Relaxed crystal structures

BaPdO3 (Pm-3m), relaxed in r2SCAN:
{"group": "Pm-3m", "cell": {"a": 4.057}, "sites": [["Ba", "1a", 0, 0, 0], ["Pd", "1b", 0.5, 0.5, 0.5], ["O", "3c", 0, 0.5, 0.5]]}

LaPdO3 (Pnma), relaxed in r2SCAN:
{"group": "Pnma", "cell": {"a": 5.919, "b": 7.805, "c": 5.632}, "sites": [["La", "4c", 0.0633, 0.25, 0.4833], ["Pd", "4a", 0, 0, 0], ["O", "4c", 0.467, 0.25, 0.6017], ["O", "8d", 0.2031, 0.5482, 0.6996]]}

SmCoO3 (Pnma), relaxed in r2SCAN:
{"group": "Pnma", "cell": {"a": 5.366, "b": 7.481, "c": 5.26}, "sites": [["Sm", "4c", 0.0529, 0.25, 0.4881], ["Co", "4a", 0, 0, 0], ["O", "4c", 0.486, 0.25, 0.5804], ["O", "8d", 0.2083, 0.5423, 0.7067]]}

HoCoO3 (Pnma), relaxed in r2SCAN:
{"group": "Pnma", "cell": {"a": 5.413, "b": 7.32, "c": 5.09}, "sites": [["Ho", "4c", 0.0735, 0.25, 0.4795], ["Co", "4a", 0, 0, 0], ["O", "4c", 0.4725, 0.25, 0.6006], ["O", "8d", 0.1986, 0.5502, 0.6922]]}
